Relaxed structures from a DFT study of these cases:
- (cyclopentadienyl)tris(dimethylamido)hafnium adsorbed on a full inhibitor layer of pyrrole (bound by pyrrole → C4H4N* + ½ H2; 4.0 per nm²) on bare Cu(111)
- the reaction HfCp(NMe2)3 → C11H22HfN3* + H* (by C-H scission; HfCp(NMe2)3 = (cyclopentadienyl)tris(dimethylamido)hafnium) at a full inhibitor layer of pyrrole (bound by pyrrole → C4H4N* + ½ H2; 4.0 per nm²) on bare Cu(111)
- the reaction HfCp(NMe2)3 → Hf(C5H5)(NMe2)2* + NMe2* (HfCp(NMe2)3 = (cyclopentadienyl)tris(dimethylamido)hafnium) at a full inhibitor layer of pyrrole (bound by pyrrole → C4H4N* + ½ H2; 4.0 per nm²) on bare Cu(111)
- the reaction [C4H4N]* + HfCp(NMe2)3 → NMe2* + [C4H4N]Hf(C5H5)(NMe2)2* (HfCp(NMe2)3 = (cyclopentadienyl)tris(dimethylamido)hafnium) at a full inhibitor layer of pyrrole (bound by pyrrole → C4H4N* + ½ H2; 4.0 per nm²) on bare Cu(111)
- (cyclopentadienyl)tris(dimethylamido)hafnium adsorbed on a full inhibitor layer of pyrrole (bound by pyrrole → C4H4N* + ½ H2; 4.0 per nm²), less one molecule per cell, on bare Cu(111)
- the reaction HfCp(NMe2)3 → C11H22HfN3* + H* (by C-H scission; HfCp(NMe2)3 = (cyclopentadienyl)tris(dimethylamido)hafnium) at a full inhibitor layer of pyrrole (bound by pyrrole → C4H4N* + ½ H2; 4.0 per nm²), less one molecule per cell, on bare Cu(111)
- the reaction [C4H4N]* + HfCp(NMe2)3 → NMe2* + [C4H4N]Hf(C5H5)(NMe2)2* (HfCp(NMe2)3 = (cyclopentadienyl)tris(dimethylamido)hafnium) at a full inhibitor layer of pyrrole (bound by pyrrole → C4H4N* + ½ H2; 4.0 per nm²), less one molecule per cell, on bare Cu(111)
- the reaction HfCp(NMe2)3 → Hf(C5H5)(NMe2)2* + NMe2* (HfCp(NMe2)3 = (cyclopentadienyl)tris(dimethylamido)hafnium) at a full inhibitor layer of pyrrole (bound by pyrrole → C4H4N* + ½ H2; 4.0 per nm²), less one molecule per cell, on bare Cu(111)

They can include metastable forms and reference structures, such as a clean host or a free molecule. Learned potentials proposed many of the starting structures, and made any amorphous part.

A slab (C31Cu108H43HfN8), relaxed in r2SCAN+rVV10 with the first 54 atoms held:
191
Lattice="13.0813 0 0 -6.5407 11.3288 0 0 0 27.5" pbc="T T F"
Cu 2.907 0 6
Cu 7.267 0 6
Cu 11.628 0 6
Cu 0.727 1.259 6
Cu 5.087 1.259 6
Cu 9.448 1.259 6
Cu -1.454 2.518 6
Cu 2.907 2.518 6
Cu 7.267 2.518 6
Cu 0.727 3.776 6
Cu 5.087 3.776 6
Cu 9.448 3.776 6
Cu -1.454 5.035 6
Cu 2.907 5.035 6
Cu 7.267 5.035 6
Cu -3.634 6.294 6
Cu 0.727 6.294 6
Cu 5.087 6.294 6
Cu -1.454 7.553 6
Cu 2.907 7.553 6
Cu 7.267 7.553 6
Cu -3.634 8.811 6
Cu 0.727 8.811 6
Cu 5.087 8.811 6
Cu -5.814 10.07 6
Cu -1.453 10.07 6
Cu 2.907 10.07 6
Cu 1.454 0 8.055
Cu 5.814 0 8.055
Cu 10.174 0 8.055
Cu -0.727 1.259 8.055
Cu 3.634 1.259 8.055
Cu 7.994 1.259 8.055
Cu 1.454 2.518 8.055
Cu 5.814 2.518 8.055
Cu 10.174 2.518 8.055
Cu -0.727 3.776 8.055
Cu 3.634 3.776 8.055
Cu 7.994 3.776 8.055
Cu -2.907 5.035 8.055
Cu 1.454 5.035 8.055
Cu 5.814 5.035 8.055
Cu -0.727 6.294 8.055
Cu 3.634 6.294 8.055
Cu 7.994 6.294 8.055
Cu -2.907 7.553 8.055
Cu 1.454 7.553 8.055
Cu 5.814 7.553 8.055
Cu -5.087 8.811 8.055
Cu -0.727 8.811 8.055
Cu 3.634 8.811 8.055
Cu -2.907 10.07 8.055
Cu 1.454 10.07 8.055
Cu 5.814 10.07 8.055
Cu 2.184 1.241 10.068
Cu 6.528 1.223 10.102
Cu -0.004 2.485 10.102
Cu 4.36 2.487 10.097
Cu 8.729 2.493 10.099
Cu 10.891 3.746 10.125
Cu 2.172 3.765 10.061
Cu 6.519 3.771 10.056
Cu -0.006 5.043 10.126
Cu 4.338 5.032 10.057
Cu 8.708 5.019 10.087
Cu -2.198 6.269 10.085
Cu 2.143 6.29 10.131
Cu 6.532 6.306 10.096
Cu 0.005 7.526 10.099
Cu 8.695 7.534 10.088
Cu 4.35 7.559 10.095
Cu -2.165 8.812 10.08
Cu 2.184 8.823 10.107
Cu -4.358 10.06 10.061
Cu -0.005 10.076 10.125
Cu 4.359 10.051 10.146
Cu 6.508 11.312 10.106
Cu 8.725 0.014 10.174
Cu 10.903 1.226 10.158
Cu 6.555 8.788 10.15
Cu -2.181 11.313 10.167
Cu 7.196 2.54 12.023
Cu -3.624 8.779 12.045
Cu 2.882 2.537 12.1
Cu 0.75 3.759 12.077
Cu 5.041 3.791 12.096
Cu 9.359 3.835 12.133
Cu -1.472 5.016 12.138
Cu 2.902 5.009 12.095
Cu 7.199 5.004 12.07
Cu 5.036 6.242 12.075
Cu -3.626 6.28 12.116
Cu -1.487 7.511 12.067
Cu 2.903 7.532 12.128
Cu 0.703 8.771 12.071
Cu -5.756 10.044 12.116
Cu 7.28 0.024 12.201
Cu 0.771 1.235 12.155
Cu 5.027 1.309 12.205
Cu 9.453 1.326 12.237
Cu -1.362 2.512 12.152
Cu 5.137 8.705 12.162
Cu -1.485 9.991 12.212
Cu 2.854 10.041 12.18
Cu -3.645 11.313 12.163
Cu 5.104 11.273 12.226
Cu 0.706 6.27 12.319
Cu 7.301 7.469 12.257
H -5.084 11.282 13.105
N 9.88 2.208 14.038
N 7.599 6.999 14.149
N 4.731 10.589 14.104
N 6.821 0.049 14.194
C 5.916 1.079 14.325
C 11.213 2.454 14.317
H 8.145 3.427 14.35
C 9.225 3.395 14.294
N 0.633 6.416 14.267
H 6.37 9.222 14.348
C 5.297 9.341 14.278
C -0.453 10.22 14.308
C 3.377 10.419 14.33
H 11.887 1.61 14.393
H 6.262 2.099 14.432
H 1.732 3.752 14.436
H 0.035 9.259 14.417
H 2.725 11.273 14.429
C 4.612 0.59 14.507
H 6.137 5.476 14.472
C -1.819 10.499 14.494
H -1.374 7.058 14.622
H -3.931 8.377 14.602
C 4.321 8.392 14.633
H 3.727 1.165 14.725
H 2.651 5.905 14.696
C 3.091 9.086 14.666
C -1.694 3.777 14.772
C 10.121 4.378 14.754
H -2.59 9.794 14.759
H 3.999 3.799 14.92
C 6.917 6.085 14.915
H 4.514 7.371 14.918
C 8.49 7.615 14.99
H 2.141 8.689 14.987
H -0.778 4.246 15.103
H 9.854 5.372 15.084
C 1.693 6.194 15.107
C -0.403 6.849 15.054
H 0.477 0.045 15.217
C 1.626 3.005 15.22
H 0.694 2.452 15.291
H 2.133 0.027 15.83
C 3.785 3.566 15.972
N 2.559 2.774 16.078
H -5.452 9.964 16.118
C -5.447 11.06 16.066
C 7.359 6.128 16.227
C 8.37 7.115 16.278
H 4.622 3.007 16.39
C 1.343 6.49 16.416
C -0.01 6.908 16.382
H 3.662 4.504 16.521
H 11.666 0.296 16.853
H 7.002 5.519 17.045
H -4.125 7.404 17.138
H -1.902 9.846 17.12
H -0.625 7.21 17.217
N 0.639 0.342 17.312
H 2 6.476 17.274
H 5.848 0.629 17.501
H -3.622 9.743 17.543
C 5.823 11.291 17.632
H 5.733 10.199 17.698
Hf 2.184 1.472 17.836
C -2.661 10.157 17.85
N 3.816 0.276 17.95
H 1.305 4.516 18.156
C 5.117 0.819 18.299
H 5.069 1.902 18.45
H 12.061 0.395 18.585
C 1.461 3.679 18.823
H -2.391 9.709 18.817
H -0.552 2.751 18.896
H 5.507 0.372 19.225
C 0.48 2.746 19.214
H 3.631 3.82 19.323
C 2.689 3.299 19.425
C 1.097 1.78 20.047
C 2.463 2.13 20.191
H 0.614 0.923 20.493
H 3.2 1.593 20.768

A slab (C31Cu108H43HfN8), relaxed in r2SCAN+rVV10 with the first 54 atoms held:
191
Lattice="13.0813 0 0 -6.5407 11.3288 0 0 0 27.5" pbc="T T F"
Cu 2.907 0 6
Cu 7.267 0 6
Cu 11.628 0 6
Cu 0.727 1.259 6
Cu 5.087 1.259 6
Cu 9.448 1.259 6
Cu -1.454 2.518 6
Cu 2.907 2.518 6
Cu 7.267 2.518 6
Cu 0.727 3.776 6
Cu 5.087 3.776 6
Cu 9.448 3.776 6
Cu -1.454 5.035 6
Cu 2.907 5.035 6
Cu 7.267 5.035 6
Cu -3.634 6.294 6
Cu 0.727 6.294 6
Cu 5.087 6.294 6
Cu -1.454 7.553 6
Cu 2.907 7.553 6
Cu 7.267 7.553 6
Cu -3.634 8.811 6
Cu 0.727 8.811 6
Cu 5.087 8.811 6
Cu -5.814 10.07 6
Cu -1.453 10.07 6
Cu 2.907 10.07 6
Cu 1.454 0 8.055
Cu 5.814 0 8.055
Cu 10.174 0 8.055
Cu -0.727 1.259 8.055
Cu 3.634 1.259 8.055
Cu 7.994 1.259 8.055
Cu 1.454 2.518 8.055
Cu 5.814 2.518 8.055
Cu 10.174 2.518 8.055
Cu -0.727 3.776 8.055
Cu 3.634 3.776 8.055
Cu 7.994 3.776 8.055
Cu -2.907 5.035 8.055
Cu 1.454 5.035 8.055
Cu 5.814 5.035 8.055
Cu -0.727 6.294 8.055
Cu 3.634 6.294 8.055
Cu 7.994 6.294 8.055
Cu -2.907 7.553 8.055
Cu 1.454 7.553 8.055
Cu 5.814 7.553 8.055
Cu -5.087 8.811 8.055
Cu -0.727 8.811 8.055
Cu 3.634 8.811 8.055
Cu -2.907 10.07 8.055
Cu 1.454 10.07 8.055
Cu 5.814 10.07 8.055
Cu 0.005 0.02 10.124
Cu 4.363 0.007 10.102
Cu 2.146 1.249 10.121
Cu 6.531 1.236 10.081
Cu 10.911 1.259 10.124
Cu 4.366 2.477 10.103
Cu 8.72 2.487 10.085
Cu 10.9 3.74 10.123
Cu 2.168 3.764 10.061
Cu 6.528 3.765 10.073
Cu -0.027 5.033 10.147
Cu 4.343 5.028 10.056
Cu 8.71 5.019 10.089
Cu -2.195 6.242 10.129
Cu 2.14 6.288 10.114
Cu 6.536 6.305 10.096
Cu -0.005 7.522 10.097
Cu 8.691 7.538 10.098
Cu 4.35 7.554 10.084
Cu -2.19 8.782 10.062
Cu 2.185 8.817 10.099
Cu 6.538 8.781 10.132
Cu -4.377 10.061 10.077
Cu -0.001 10.062 10.073
Cu 4.356 10.063 10.128
Cu 8.751 0.01 10.163
Cu -0.025 2.484 10.17
Cu 2.919 2.53 12.078
Cu 7.194 2.499 12.063
Cu 0.797 3.787 12.06
Cu 5.05 3.795 12.079
Cu 9.306 3.812 12.078
Cu 2.918 5.025 12.094
Cu 7.193 5.021 12.087
Cu 5.04 6.271 12.07
Cu 9.417 6.292 12.127
Cu -1.508 7.53 12.086
Cu 2.907 7.547 12.098
Cu -3.633 8.808 12.073
Cu 0.71 8.815 12.066
Cu -1.459 10.012 12.066
Cu 7.258 10.04 12.12
Cu -3.602 11.276 12.079
Cu 0.724 11.306 12.103
Cu 5.125 11.291 12.111
Cu 5.078 1.237 12.236
Cu 9.475 1.263 12.21
Cu -1.492 4.963 12.217
Cu 5.08 8.772 12.159
Cu 2.895 10.068 12.236
Cu 0.807 1.207 12.334
Cu 0.71 6.313 12.272
Cu 7.256 7.526 12.271
H -0.969 2.602 13.321
N 10.011 2.579 13.638
C -1.812 3.148 13.726
N 5.702 1.247 14.086
N 0.636 6.649 14.184
N 7.52 7.105 14.152
H 3.262 0.728 14.269
N 1.175 1.178 14.35
C 9.167 3.429 14.353
H -1.016 8.008 14.368
H -0.499 10.483 14.408
Cu 12.65 0.219 14.494
H 8.137 3.148 14.543
C -1.848 4.322 14.496
H 5.953 5.688 14.477
H -4.353 10.639 14.466
H 5.454 3.312 14.578
H -3.926 8.401 14.624
H 1.687 9.146 14.57
C 2.746 9.362 14.616
C 2.335 0.358 14.738
H 2.286 2.949 14.653
H 3.678 7.322 14.688
C 3.795 8.395 14.72
C 6.016 0.144 14.848
H 0.529 3.166 14.755
H -1.002 4.898 14.847
H 2.144 5.274 14.801
C 3.321 10.604 14.837
H 9.396 0.247 14.877
C 5.69 2.321 14.943
C 9.883 4.499 14.882
C 6.749 6.27 14.926
C -0.324 7.347 14.88
C 1.345 2.483 14.986
C 8.407 7.717 15.005
C 4.953 9.078 15.018
C 1.324 5.908 15.111
N 4.685 10.453 15.11
H 5.953 8.705 15.191
H 9.48 5.296 15.488
H 2.512 0.408 15.819
H 10.664 2.134 15.928
H 1.408 2.385 16.081
C 6.194 0.512 16.17
C 5.987 1.91 16.231
C -0.255 7.047 16.229
C 7.13 6.357 16.254
C 8.197 7.284 16.303
C 0.804 6.119 16.377
C 10.683 1.773 16.943
H -0.895 7.44 17.004
H -0.123 11.169 16.986
H -5.728 11.324 16.955
H 6.04 2.544 17.105
H 6.701 5.808 17.079
H 3.072 7.441 17.166
H -4.31 7.574 17.17
H 8.582 1.139 17.286
H 1.151 5.667 17.295
H -4.742 9.928 17.356
Hf 4.688 10.685 17.405
H -0.273 2.1 17.518
H 4.741 7.87 17.564
C 9.587 1.256 17.668
H 1.271 8.942 17.651
C 11.82 1.757 17.787
C -5.498 10.612 17.76
C 3.703 7.968 17.892
N 3.295 9.369 18.004
N 6.387 9.901 18.161
C 1.904 9.437 18.399
H 1.571 10.468 18.5
H -5.051 11.179 18.593
H 3.599 7.462 18.863
C 10.054 0.895 18.955
C 11.436 1.21 19.032
H 7.335 8.208 18.982
C 6.636 9.004 19.267
H 1.741 8.922 19.357
H 5.71 8.539 19.603
H 9.468 0.458 19.748
H 12.078 1.051 19.885
H 7.076 9.542 20.12

A slab (C31Cu108H43HfN8), relaxed in r2SCAN+rVV10 with the first 54 atoms held:
191
Lattice="13.0813 0 0 -6.5407 11.3288 0 0 0 27.5" pbc="T T F"
Cu 2.907 0 6
Cu 7.267 0 6
Cu 11.628 0 6
Cu 0.727 1.259 6
Cu 5.087 1.259 6
Cu 9.448 1.259 6
Cu -1.454 2.518 6
Cu 2.907 2.518 6
Cu 7.267 2.518 6
Cu 0.727 3.776 6
Cu 5.087 3.776 6
Cu 9.448 3.776 6
Cu -1.454 5.035 6
Cu 2.907 5.035 6
Cu 7.267 5.035 6
Cu -3.634 6.294 6
Cu 0.727 6.294 6
Cu 5.087 6.294 6
Cu -1.454 7.553 6
Cu 2.907 7.553 6
Cu 7.267 7.553 6
Cu -3.634 8.811 6
Cu 0.727 8.811 6
Cu 5.087 8.811 6
Cu -5.814 10.07 6
Cu -1.453 10.07 6
Cu 2.907 10.07 6
Cu 1.454 0 8.055
Cu 5.814 0 8.055
Cu 10.174 0 8.055
Cu -0.727 1.259 8.055
Cu 3.634 1.259 8.055
Cu 7.994 1.259 8.055
Cu 1.454 2.518 8.055
Cu 5.814 2.518 8.055
Cu 10.174 2.518 8.055
Cu -0.727 3.776 8.055
Cu 3.634 3.776 8.055
Cu 7.994 3.776 8.055
Cu -2.907 5.035 8.055
Cu 1.454 5.035 8.055
Cu 5.814 5.035 8.055
Cu -0.727 6.294 8.055
Cu 3.634 6.294 8.055
Cu 7.994 6.294 8.055
Cu -2.907 7.553 8.055
Cu 1.454 7.553 8.055
Cu 5.814 7.553 8.055
Cu -5.087 8.811 8.055
Cu -0.727 8.811 8.055
Cu 3.634 8.811 8.055
Cu -2.907 10.07 8.055
Cu 1.454 10.07 8.055
Cu 5.814 10.07 8.055
Cu 0.008 0.023 10.127
Cu 4.368 0.007 10.104
Cu 8.768 0.012 10.14
Cu 2.147 1.248 10.116
Cu 6.537 1.243 10.086
Cu 10.908 1.263 10.127
Cu 4.361 2.485 10.087
Cu 8.694 2.484 10.12
Cu 6.538 3.745 10.097
Cu 10.892 3.738 10.124
Cu 2.165 3.766 10.06
Cu -0.031 5.032 10.147
Cu 4.346 5.033 10.05
Cu 8.709 5.019 10.089
Cu -2.198 6.24 10.134
Cu 2.138 6.291 10.109
Cu 6.537 6.305 10.095
Cu -0.007 7.518 10.096
Cu 8.694 7.538 10.102
Cu 4.351 7.559 10.083
Cu -2.189 8.783 10.066
Cu 2.186 8.818 10.098
Cu 6.543 8.781 10.133
Cu -0.005 10.049 10.058
Cu -4.376 10.059 10.078
Cu 4.367 10.065 10.124
Cu -0.026 2.485 10.172
Cu 0.746 11.256 12.032
Cu 2.916 2.529 12.07
Cu 0.795 3.788 12.06
Cu 5.022 3.818 12.052
Cu 9.283 3.812 12.081
Cu 2.908 5.035 12.088
Cu 7.184 5.026 12.08
Cu 5.042 6.283 12.072
Cu 9.416 6.291 12.136
Cu -1.505 7.532 12.088
Cu 2.91 7.549 12.095
Cu -3.624 8.813 12.074
Cu 0.716 8.801 12.069
Cu -1.443 10.024 12.087
Cu 7.264 10.047 12.126
Cu -3.59 11.275 12.079
Cu 5.135 11.3 12.115
Cu 5.062 1.224 12.214
Cu 9.477 1.265 12.222
Cu 7.152 2.46 12.205
Cu -1.492 4.959 12.218
Cu 5.088 8.775 12.158
Cu 2.919 10.065 12.219
Cu 0.826 1.208 12.34
Cu 0.709 6.311 12.271
Cu 7.265 7.533 12.274
H -0.972 2.574 13.324
N 10.009 2.61 13.649
C -1.799 3.145 13.728
N 6.148 1.809 13.924
N 0.67 6.673 14.184
N 7.595 7.154 14.156
H 3.341 0.829 14.324
H 0.466 11.195 14.283
N 1.238 1.192 14.356
C 9.19 3.497 14.352
H 5.162 3.652 14.411
H -0.969 8.043 14.386
H -4.224 10.692 14.416
Cu 12.715 0.216 14.485
C -1.799 4.332 14.48
H 6.06 5.716 14.52
H 2.298 2.994 14.64
H 8.155 3.254 14.551
H -3.866 8.482 14.588
H 1.766 9.113 14.597
C 2.412 0.401 14.746
C 6.52 0.732 14.718
H 3.773 7.322 14.745
C 2.82 9.35 14.657
C 5.545 2.711 14.787
H 0.538 3.156 14.775
H -0.937 4.888 14.822
H 2.18 5.293 14.783
C 3.877 8.397 14.772
H 9.452 0.242 14.877
C 9.939 4.553 14.865
C -0.279 7.375 14.891
C 3.381 10.6 14.859
C 1.378 2.5 14.99
C 6.847 6.32 14.951
C 8.482 7.793 14.988
C 1.368 5.931 15.103
C 5.028 9.093 15.061
N 4.747 10.467 15.134
H 6.031 8.733 15.239
H 9.56 5.369 15.462
H 2.553 0.402 15.835
H 10.523 2.124 15.903
C 6.157 0.948 16.028
C 5.535 2.222 16.072
H 1.467 2.404 16.084
C -0.194 7.075 16.239
C 7.243 6.431 16.273
C 8.297 7.376 16.295
C 0.864 6.144 16.376
H 6.304 0.259 16.847
C 10.625 1.798 16.925
H 5.129 2.721 16.94
H -0.824 7.471 17.021
H 0.888 0.099 17.052
H 6.837 5.882 17.11
H 3.053 7.533 17.208
H -4.203 7.686 17.151
H -0.304 2.178 17.328
H 1.219 5.691 17.29
H 8.568 1.15 17.438
H -4.691 10.008 17.434
Hf 4.71 10.738 17.421
H 4.732 7.946 17.576
C 9.595 1.289 17.744
C 11.821 1.823 17.681
H 1.268 9.056 17.757
C -5.452 10.687 17.836
C 3.701 8.049 17.927
N 3.307 9.451 18.063
N 6.418 9.972 18.183
C 1.928 9.526 18.497
H 1.612 10.558 18.634
H -5.024 11.218 18.701
H 3.617 7.534 18.895
H 7.346 8.241 18.949
C 10.16 0.976 19.005
C 11.537 1.314 18.969
C 6.65 9.032 19.258
H 1.787 8.991 19.447
H 5.719 8.562 19.572
H 12.243 1.193 19.777
H 9.641 0.552 19.851
H 7.087 9.536 20.133

A slab (C20Cu108H20N5), relaxed in r2SCAN+rVV10 with the first 54 atoms held:
153
Lattice="13.0813 0 0 -6.5407 11.3288 0 0 0 25" pbc="T T F"
Cu 2.907 0 6
Cu 7.267 0 6
Cu 11.628 0 6
Cu 0.727 1.259 6
Cu 5.087 1.259 6
Cu 9.448 1.259 6
Cu -1.454 2.518 6
Cu 2.907 2.518 6
Cu 7.267 2.518 6
Cu 0.727 3.776 6
Cu 5.087 3.776 6
Cu 9.448 3.776 6
Cu -1.454 5.035 6
Cu 2.907 5.035 6
Cu 7.267 5.035 6
Cu -3.634 6.294 6
Cu 0.727 6.294 6
Cu 5.087 6.294 6
Cu -1.454 7.553 6
Cu 2.907 7.553 6
Cu 7.267 7.553 6
Cu -3.634 8.811 6
Cu 0.727 8.811 6
Cu 5.087 8.811 6
Cu -5.814 10.07 6
Cu -1.453 10.07 6
Cu 2.907 10.07 6
Cu 1.454 0 8.056
Cu 5.814 0 8.056
Cu 10.174 0 8.056
Cu -0.727 1.259 8.056
Cu 3.634 1.259 8.056
Cu 7.994 1.259 8.056
Cu 1.454 2.518 8.056
Cu 5.814 2.518 8.056
Cu 10.174 2.518 8.056
Cu -0.727 3.776 8.056
Cu 3.634 3.776 8.056
Cu 7.994 3.776 8.056
Cu -2.907 5.035 8.056
Cu 1.454 5.035 8.056
Cu 5.814 5.035 8.056
Cu -0.727 6.294 8.056
Cu 3.634 6.294 8.056
Cu 7.994 6.294 8.056
Cu -2.907 7.553 8.056
Cu 1.454 7.553 8.056
Cu 5.814 7.553 8.056
Cu -5.087 8.811 8.056
Cu -0.727 8.811 8.056
Cu 3.634 8.811 8.056
Cu -2.907 10.07 8.056
Cu 1.454 10.07 8.056
Cu 5.814 10.07 8.056
Cu 2.172 1.245 10.062
Cu 6.53 1.237 10.141
Cu -0.016 2.511 10.076
Cu 4.346 2.498 10.066
Cu 6.54 3.723 10.088
Cu 10.887 3.746 10.133
Cu 2.16 3.775 10.066
Cu -0.021 5.046 10.141
Cu 4.348 5.03 10.053
Cu 8.718 5.027 10.096
Cu -2.214 6.26 10.148
Cu 2.152 6.301 10.119
Cu 6.539 6.299 10.081
Cu 0.005 7.527 10.095
Cu 8.723 7.533 10.088
Cu 4.346 7.553 10.097
Cu -2.166 8.801 10.066
Cu 2.188 8.821 10.12
Cu 6.545 8.775 10.111
Cu -4.364 10.061 10.055
Cu 0.011 10.068 10.1
Cu -2.173 11.325 10.103
Cu 6.505 11.317 10.098
Cu 8.735 0.009 10.18
Cu 10.897 1.226 10.161
Cu 8.699 2.49 10.159
Cu 4.362 10.049 10.157
Cu 7.184 4.98 12.035
Cu -3.595 8.86 12.042
Cu 0.77 1.227 12.087
Cu 4.944 1.279 12.141
Cu -1.338 2.485 12.129
Cu 2.844 2.524 12.082
Cu 0.746 3.764 12.099
Cu 5.018 3.781 12.057
Cu 9.364 3.833 12.128
Cu 2.903 5.01 12.079
Cu 5.063 6.226 12.076
Cu 2.914 7.534 12.148
Cu -1.479 7.558 12.077
Cu 0.705 8.788 12.098
Cu -5.755 10.048 12.063
Cu -1.454 10.057 12.129
Cu -3.661 11.319 12.104
Cu -1.483 5.022 12.209
Cu 0.718 6.282 12.243
Cu 9.423 6.311 12.245
Cu 7.323 7.51 12.18
Cu 5.163 8.668 12.155
Cu 2.889 10.044 12.213
Cu 0.714 11.281 12.171
Cu 9.496 1.299 12.264
Cu 7.179 2.487 12.255
Cu 5.171 11.239 12.251
N 8.303 6.993 13.912
N 6.581 1.778 14.083
N 10.042 2.224 14.059
N 4.987 10.457 14.143
N 0.782 6.453 14.153
C 6.926 0.465 14.341
C 5.221 1.846 14.307
C 11.405 2.397 14.252
H 4.722 2.807 14.346
C 9.476 3.47 14.254
H -3.425 8.622 14.313
C 5.48 9.172 14.259
C 3.624 10.351 14.328
H 12.034 1.529 14.403
H 8.409 3.547 14.408
H 6.912 5.419 14.371
H 6.543 9.003 14.394
H 7.962 0.203 14.459
H -0.944 7.67 14.495
C 4.434 8.258 14.51
H 3.089 11.266 14.52
C -1.384 3.744 14.572
C 10.467 4.428 14.575
H 2.499 5.266 14.617
C 3.235 9.017 14.558
C 4.716 0.601 14.729
C -4.1 7.884 14.734
C 7.551 6.2 14.766
H 4.545 7.216 14.771
C -0.731 11.049 14.758
H -0.423 4.143 14.871
H -2.787 5.447 14.893
C -0.094 7.165 14.937
H 2.261 8.656 14.865
H 3.696 0.394 15.017
C 1.702 5.889 15.004
H -0.714 10.021 15.093
C 7.751 6.576 16.074
C -4.41 7.653 16.054
C 1.416 6.238 16.311
C 0.265 7.059 16.27
H 7.296 6.126 16.943
H -4.019 8.19 16.905
H -0.251 7.501 17.108
H 1.965 5.935 17.19
